Relaxed crystal structures

NbFeB2 (Amm2), relaxed in PBEsol:
{"group": "Amm2", "cell": {"a": 3.008, "b": 3.127, "c": 8.239}, "sites": [["Nb", "2a", 0, 0, 0.173], ["Fe", "2b", 0.5, 0, 0.8875], ["B", "2a", 0, 0, 0.4582], ["B", "2b", 0.5, 0, 0.5729]]}

NbFeB2 (Pnma), relaxed in r2SCAN:
{"group": "Pnma", "cell": {"a": 5.7, "b": 3.064, "c": 9.255}, "sites": [["Nb", "4c", 0.0196, 0.75, 0.2226], ["Fe", "4c", 0.321, 0.75, 0.9653], ["B", "4c", 0.0605, 0.25, 0.0283], ["B", "4c", 0.3226, 0.25, 0.1274]]}

NbMnB2 (Pnma), relaxed in r2SCAN:
{"group": "Pnma", "cell": {"a": 6.169, "b": 3.076, "c": 8.318}, "sites": [["Nb", "4c", 0.1351, 0.25, 0.131], ["Mn", "4c", 0.4903, 0.25, 0.8921], ["B", "4c", 0.1634, 0.25, 0.8286], ["B", "4c", 0.2437, 0.25, 0.4214]]}

NbFeB2 (Pnma), relaxed in PBEsol:
{"group": "Pnma", "cell": {"a": 6.033, "b": 3.068, "c": 8.194}, "sites": [["Nb", "4c", 0.137, 0.25, 0.1314], ["Fe", "4c", 0.4908, 0.25, 0.8892], ["B", "4c", 0.165, 0.25, 0.8278], ["B", "4c", 0.2404, 0.25, 0.4227]]}

Nb7Fe6B8 (P6/m), relaxed in r2SCAN:
{"group": "P6/m", "cell": {"a": 9.091, "c": 3.198}, "sites": [["Nb", "1a", 0, 0, 0], ["Nb", "6j", 0.3766, 0.0843, 0], ["Fe", "6k", 0.5161, 0.3549, 0.5], ["B", "6k", 0.2284, 0.1572, 0.5], ["B", "2c", "1/3", "2/3", 0]]}
